Relaxed structures: Pnma GeSe(100) on Pnma InSbS3(001)

2 cells of GeSe(100) on 1 of InSbS3(001), with [010] along [010]; the film is strained by +1.9% and +1.1% in the plane and −0.7% along its normal. The learned potential PET-MAD placed the film on the substrate, for up to three pairs of terminations. DFT then relaxed up to 6 Å on each side of the interface, with the rest of the substrate held and the rest of the film rigid, and the same atoms of each slab alone.

The interface (20 Ge, 6 In, 18 S, 6 Sb and 20 Se atoms), relaxed in r2SCAN+rVV10:
70
Lattice="3.827 0 0 0 9.3148 0 0 0 60.48" pbc="T T F"
S 2.871 7.647 7.275
Sb 0.962 9.114 8.206
S 0.959 4.524 8.4
In 2.874 5.961 9.288
S 2.869 1.451 9.843
S 0.961 7.773 10.264
In 0.961 3.293 10.622
S 2.876 4.712 11.561
Sb 2.871 0.223 12.028
S 0.957 1.771 12.766
S 0.957 6.428 13.924
Sb 2.87 4.899 14.706
S 2.87 0.031 15.121
In 0.957 7.915 16.077
S 0.957 3.176 16.455
S 2.87 6.138 16.902
In 2.87 1.4 17.28
S 0.957 9.284 18.236
Sb 0.957 4.416 18.651
S 2.87 2.887 19.433
S 2.87 7.544 20.591
Sb 0.957 9.1 21.326
S 0.961 4.614 21.812
In 2.875 6.04 22.74
S 2.877 1.546 23.075
S 0.962 7.872 23.524
In 0.963 3.377 24.068
S 2.876 4.819 24.976
Sb 2.88 0.209 25.132
S 0.967 1.698 26.028
Ge 2.93 5.964 28.629
Ge 2.923 1.389 28.801
Se 1.015 4.25 28.852
Se 1.01 8.966 28.932
Se 2.927 6.562 31.108
Se 2.926 1.986 31.241
Ge 1.009 3.714 31.363
Ge 1.01 8.266 31.374
Ge 2.967 0.114 34.122
Ge 2.967 4.771 34.122
Se 1.051 1.792 34.41
Se 1.051 6.45 34.41
Se 2.967 4.117 36.605
Se 2.967 8.774 36.605
Ge 1.051 2.434 36.894
Ge 1.051 7.092 36.894
Ge 2.953 1.286 39.532
Ge 2.953 5.944 39.532
Se 1.042 4.265 39.829
Se 1.042 8.922 39.829
Se 2.955 1.935 42.013
Se 2.955 6.592 42.013
Ge 1.044 3.616 42.308
Ge 1.044 8.273 42.308
Ge 2.967 0.114 44.949
Ge 2.967 4.771 44.949
Se 1.051 1.792 45.237
Se 1.051 6.45 45.237
Se 2.967 4.117 47.432
Se 2.967 8.774 47.432
Ge 1.051 2.434 47.721
Ge 1.051 7.092 47.721
Ge 2.946 1.302 50.49
Ge 2.946 5.96 50.49
Se 1.036 4.259 50.726
Se 1.036 8.916 50.726
Se 2.95 1.946 52.948
Se 2.95 6.604 52.948
Ge 1.036 3.649 53.181
Ge 1.036 8.306 53.181

The strained slab of Pnma GeSe(100) alone (20 Ge and 20 Se atoms), relaxed in r2SCAN+rVV10:
40
Lattice="3.827 0 0 0 9.3148 0 0 0 38.4" pbc="T T F"
Ge 3.046 1.356 6.966
Ge 3.044 6.013 6.967
Se 1.131 4.303 7.176
Se 1.133 8.96 7.176
Se 3.048 1.963 9.42
Se 3.047 6.62 9.421
Ge 1.134 3.676 9.648
Ge 1.134 8.333 9.649
Ge 3.066 0.135 12.4
Ge 3.066 4.793 12.4
Se 1.149 1.814 12.688
Se 1.149 6.471 12.688
Se 3.065 4.138 14.883
Se 3.065 8.795 14.883
Ge 1.149 2.456 15.172
Ge 1.149 7.113 15.172
Ge 3.051 1.308 17.81
Ge 3.051 5.965 17.81
Se 1.14 4.286 18.107
Se 1.14 8.943 18.107
Se 3.053 1.956 20.291
Se 3.053 6.613 20.291
Ge 1.142 3.637 20.586
Ge 1.142 8.294 20.586
Ge 3.066 0.135 23.227
Ge 3.066 4.793 23.227
Se 1.149 1.814 23.515
Se 1.149 6.471 23.515
Se 3.065 4.138 25.71
Se 3.065 8.795 25.71
Ge 1.149 2.456 25.999
Ge 1.149 7.113 25.999
Ge 3.045 1.323 28.767
Ge 3.045 5.981 28.767
Se 1.135 4.28 29.003
Se 1.135 8.938 29.003
Se 3.048 1.967 31.226
Se 3.048 6.625 31.226
Ge 1.134 3.67 31.459
Ge 1.134 8.327 31.459
